Relaxed point defects in BaTiO3 (P4mm)

Each is one defect in a periodic cell, named by the atoms that it adds and removes. Nearby atoms may have rearranged, and its site needn't be the most stable one. Unless it was free, the lattice is the bulk crystal's, which may come from another functional.

Sb in place of one O atom (Ba12O35SbTi12, charge -1), loosely relaxed in r2SCAN:
60
Lattice="-3.9724 -7.9447 -4.1127 3.9724 -7.9447 4.1127 -7.9447 3.9724 4.1127" pbc="T T T"
O -3.936 -9.93 -2.053
Ti -5.887 -5.974 -2.13
O -1.974 -11.924 -2.037
O -5.958 -7.93 -2.043
O -7.938 -5.953 -2.034
O -1.969 -7.984 -1.83
O -4.012 -5.945 -1.825
O -1.977 -3.933 -1.809
Ti -1.983 -5.94 -1.693
Ba -0.152 -11.775 -0.024
Ba -3.987 -7.955 0.004
Ba -7.768 -4.13 -0.008
Ba 0.045 -3.92 0.048
Ba -0.176 -0.155 -0.033
O -1.902 -13.896 0.096
O -1.979 -9.906 0.08
Ba 0.037 -7.99 0.054
O -5.934 -5.979 0.103
O -9.91 -5.857 0.065
Ba -4.03 -3.939 0.054
O -6.039 -1.984 0.112
O -2.033 -2.005 0.079
O -1.97 -5.967 0.22
Ti -6.045 -9.937 1.733
O -3.929 -9.937 1.916
O -5.975 -7.932 1.927
Ti 1.928 -10.009 2.031
Ti -2.085 -9.918 1.989
Ti -5.958 -6.034 1.98
Ti -9.96 -5.876 2.012
Ti -6.043 -1.983 2.035
Ti -2.062 -2.01 2.001
O -1.971 -11.908 2.098
O 0.024 -9.934 2.115
O -1.965 -7.956 2.133
O 1.985 -7.923 2.087
O -7.924 -5.957 2.093
O -3.967 -5.967 2.128
O 0.006 -5.957 2.113
Ti -1.952 -5.949 2.125
O -5.954 -3.967 2.119
O -1.983 -3.981 2.096
O -3.962 -1.984 2.086
O -5.945 0.007 2.1
O -7.906 -1.976 2.298
O -1.968 -1.984 3.964
Ba -4.017 0.041 4.048
Sb -5.944 -9.948 4.143
Ba -0.001 -7.955 4.118
Ba -3.823 -7.796 4.141
Ba -4.036 -4.016 4.071
Ba 0.046 -3.984 4.069
O -5.962 -6.051 4.229
O -1.924 -5.944 4.151
O -5.97 -1.98 4.176
O -1.987 -4.003 5.996
O -3.999 -1.992 5.989
Ti -1.96 -5.885 6.123
Ti -5.938 -1.991 6.054
O -3.938 -5.958 6.201

Sb in place of one O atom (Ba12O35SbTi12, charge +1), loosely relaxed in r2SCAN:
60
Lattice="-3.9724 -7.9447 -4.1127 3.9724 -7.9447 4.1127 -7.9447 3.9724 4.1127" pbc="T T T"
O -3.622 -5.972 -2.414
Ti -6.05 -5.965 -2.204
O -3.945 -9.901 -2.058
O -7.898 -5.945 -2.054
O -1.987 -11.894 -2.042
O -5.921 -7.897 -2.048
O -1.878 -8.001 -1.781
O -1.903 -3.931 -1.777
Ti -1.758 -5.974 -1.588
Ba -0.217 -11.726 -0.06
Ba -3.979 -7.948 -0.034
O -5.863 -5.953 0.032
Ba -7.791 -4.093 0.002
Ba -3.997 -3.968 0.014
O -1.984 -13.886 0.052
Ba 0.078 -8.03 0.085
O -9.919 -5.836 0.061
O -6.004 -1.988 0.128
O -2.037 -2.005 0.102
O -2.08 -9.915 0.19
O -2.054 -5.969 0.232
Ti -6.057 -9.921 1.727
O -5.971 -7.923 1.9
Ti -5.941 -6.035 1.931
Ti -9.946 -5.868 1.95
Ti 1.916 -10.038 2.013
Ti -2.069 -9.906 2.04
Ti -5.934 -1.993 2.005
Ti -2.027 -2.019 1.983
O -1.951 -11.942 2.108
O -0.021 -9.957 2.126
O 1.967 -7.935 2.084
O -7.911 -5.96 2.054
O -3.976 -5.97 2.149
O -0.023 -5.956 2.099
O -5.943 -3.96 2.102
O -1.985 -3.969 2.11
O -3.964 -1.976 2.091
O -5.937 0.02 2.097
O -4.076 -9.938 2.178
O -1.994 -7.97 2.156
Ti -1.969 -5.947 2.167
O -7.867 -1.981 2.303
Ba 3.741 -8.113 4.04
O -1.974 -1.973 4.003
Ba -4.015 0.044 4.044
Ba -0.014 -7.964 4.099
Ba -3.867 -7.833 4.149
Ba -4.056 -4.01 4.073
Ba 0.012 -3.958 4.065
Sb -6.105 -9.94 4.243
O -1.956 -5.959 4.153
O -5.965 -1.978 4.202
Ba -7.863 0.063 4.188
O -5.983 -6.072 4.252
O -1.999 -4.01 6.002
O -3.995 -1.985 6.034
Ti -2.046 -5.884 6.106
Ti -5.959 -1.99 6.056
O -3.937 -5.958 6.186

Sb in place of one O atom (Ba12O35SbTi12, charge +3), loosely relaxed in r2SCAN:
60
Lattice="-3.9724 -7.9447 -4.1127 3.9724 -7.9447 4.1127 -7.9447 3.9724 4.1127" pbc="T T T"
O -3.781 -6.016 -2.219
Ti -6.029 -5.948 -2.211
O -3.948 -9.897 -2.087
O -5.936 -7.93 -2.07
O -1.883 -8.054 -1.859
Ti -1.621 -6.302 -1.487
Ba -0.389 -11.549 -0.162
Ba -3.965 -4.012 -0.061
O -5.947 -9.924 -0.006
Ba -4.021 -7.947 -0.017
O -9.946 -5.899 0.018
Ba -7.883 -4.02 -0.029
O -1.981 -2.072 0.049
O -1.961 -13.866 0.057
Ba 0.114 -8.05 0.145
O -5.894 -5.954 0.059
O -5.971 -1.988 0.128
O -2.141 -9.829 0.233
O -2.021 -5.924 0.258
Ti -6.011 -9.925 1.794
Ti -9.998 -5.966 1.834
Ti -5.952 -6.009 1.924
Ti -1.996 -2.021 1.929
O -9.87 -0.201 1.922
O -5.964 -7.933 2.03
O -7.932 -5.933 2.002
O 1.929 -3.933 2.008
Ti -5.857 -2.07 1.972
O -3.939 -13.874 2.061
O -1.978 -11.919 2.105
O -5.989 -11.834 2.14
O 0.021 -9.981 2.106
Ti -2.087 -9.895 2.063
O 1.99 -8.007 2.078
O -3.95 -5.969 2.145
O 0.015 -5.963 2.125
O -5.898 -3.967 2.098
O -1.956 -3.947 2.132
O -3.94 -1.986 2.077
O -5.933 0.055 2.098
O -4.05 -9.892 2.207
O -1.95 -7.932 2.188
Ti -1.968 -5.948 2.155
O -7.817 -2.079 2.273
Ba 3.815 -8.076 4.005
Ba -3.963 0.023 4.031
Ba 0.021 -7.961 4.097
Ba -3.833 -7.842 4.092
Ba -3.993 -3.991 4.084
Ba -0.019 -3.958 4.097
Ba -7.912 0.002 4.11
O -5.981 -6.021 4.212
O -1.969 -5.913 4.208
O -5.934 -1.996 4.226
Sb -6.385 -9.513 4.601
Ti -6.001 -5.965 6.051
Ti -2.022 -5.983 6.107
Ti -5.948 -1.961 6.056
O -3.96 -5.996 6.182
O -3.996 -1.96 6.162

Sb in place of one O atom (Ba12O35SbTi12, atomic moments summing to 0.6 μB), loosely relaxed in r2SCAN:
60
Lattice="-3.9724 -7.9447 -4.1127 3.9724 -7.9447 4.1127 -7.9447 3.9724 4.1127" pbc="T T T"
Ti -5.961 -5.989 -2.163
O -3.921 -9.945 -2.063
O -5.924 -7.919 -2.045
O -7.882 -5.959 -2.041
O -3.934 -5.928 -1.882
O -1.97 -8.011 -1.841
O -1.977 -3.925 -1.777
Ti -2.058 -5.83 -1.63
Ba -0.147 -11.782 -0.024
Ba -3.986 -7.953 -0.002
Ba 0.017 -7.97 0.032
O -9.902 -5.862 0.027
Ba -7.758 -4.15 -0.019
Ba -0.182 -0.148 -0.03
O -1.906 -13.902 0.089
O -1.995 -9.923 0.094
O -5.908 -5.975 0.099
Ba -4.049 -3.922 0.07
Ba 0.047 -3.92 0.054
O -6.03 -1.982 0.107
O -2.024 -1.99 0.083
O -1.931 -5.986 0.226
Ti -6.055 -9.951 1.706
O -5.964 -7.932 1.933
O -3.96 -9.934 1.982
Ti -2.094 -9.925 1.994
Ti 1.888 -9.944 2.019
Ti -5.978 -6.046 1.974
Ti -9.969 -5.85 2.012
Ti -6.064 -1.984 2.009
Ti -2.066 -2.024 1.984
O -1.958 -11.906 2.098
O 0.013 -9.93 2.11
O -9.896 -7.981 2.075
O -1.972 -7.957 2.135
O 1.994 -7.969 2.09
O -7.907 -5.965 2.084
O -3.941 -5.96 2.132
O 0.044 -5.97 2.125
O -5.959 -3.957 2.114
O -1.973 -3.978 2.093
O -3.951 -1.978 2.087
O -5.934 0.012 2.094
Ti -1.995 -5.96 2.161
O -7.922 -1.951 2.237
O -1.957 -1.97 3.968
Ba -4.02 0.027 4.044
Ba -0.021 -7.956 4.122
O -1.927 -5.958 4.129
Ba -4.052 -4.006 4.069
Ba 0.034 -3.985 4.065
Sb -5.9 -10 4.156
Ba -3.84 -7.79 4.15
O -5.965 -6.05 4.238
O -5.963 -1.986 4.196
O -1.969 -4.021 5.968
Ti -5.988 -1.962 6.059
O -3.947 -2.016 6.06
O -3.914 -5.959 6.197
Ti -2.016 -5.892 6.161

Sb in place of one O atom (Ba12O35SbTi12, charge +2, atomic moments summing to 0.6 μB), loosely relaxed in r2SCAN:
60
Lattice="-3.9724 -7.9447 -4.1127 3.9724 -7.9447 4.1127 -7.9447 3.9724 4.1127" pbc="T T T"
O -3.631 -5.963 -2.371
Ti -6.056 -5.962 -2.213
O -2 -11.825 -2.055
O -3.941 -9.879 -2.065
O -5.921 -7.898 -2.053
O -1.895 -3.963 -1.877
O -1.863 -7.968 -1.812
Ti -1.707 -6.132 -1.538
Ba -0.275 -11.675 -0.083
Ba -3.997 -7.952 -0.015
Ba -7.824 -4.066 -0.012
Ba -3.988 -3.993 -0.017
O -1.964 -13.873 0.051
Ba 0.091 -8.059 0.116
O -5.88 -5.963 0.061
O -9.925 -5.85 0.051
Ba 0.054 -3.94 0.057
O -5.995 -1.985 0.14
O -2.02 -2.023 0.091
O -2.085 -9.878 0.202
O -2.043 -5.936 0.25
Ti -6.073 -9.965 1.719
Ti -5.955 -6.049 1.948
Ti -9.972 -5.942 1.904
Ti 1.911 -10.09 1.988
Ti -2.102 -9.906 2.046
O -5.964 -7.948 1.985
O -7.909 -5.936 2.047
Ti -5.911 -2.055 2.009
Ti -2.026 -2.021 1.966
O -3.925 -13.873 2.058
O -1.954 -11.933 2.113
O 0.009 -9.965 2.126
O 1.975 -7.905 2.083
O -0.009 -5.94 2.111
O -5.925 -3.952 2.106
O -1.979 -3.957 2.123
O -3.959 -1.97 2.094
O -5.935 0.075 2.106
O -4.04 -9.921 2.174
O -1.974 -7.947 2.174
O -3.963 -5.977 2.153
Ti -1.978 -5.952 2.168
O -7.842 -2.003 2.308
Ba 3.754 -8.121 4.018
O -1.966 -1.971 4.022
Ba -3.999 0.036 4.042
Ba -0.008 -7.971 4.097
Ba -3.855 -7.848 4.143
Ba -4.042 -4.023 4.077
Ba 0.002 -3.961 4.073
O -5.977 -6.056 4.225
O -1.964 -5.928 4.184
O -5.961 -1.973 4.201
Sb -6.219 -9.829 4.322
Ti -5.971 -2.039 6.049
O -3.999 -1.964 6.024
Ti -2.05 -5.953 6.112
O -2 -3.93 6.119
O -3.935 -5.949 6.181
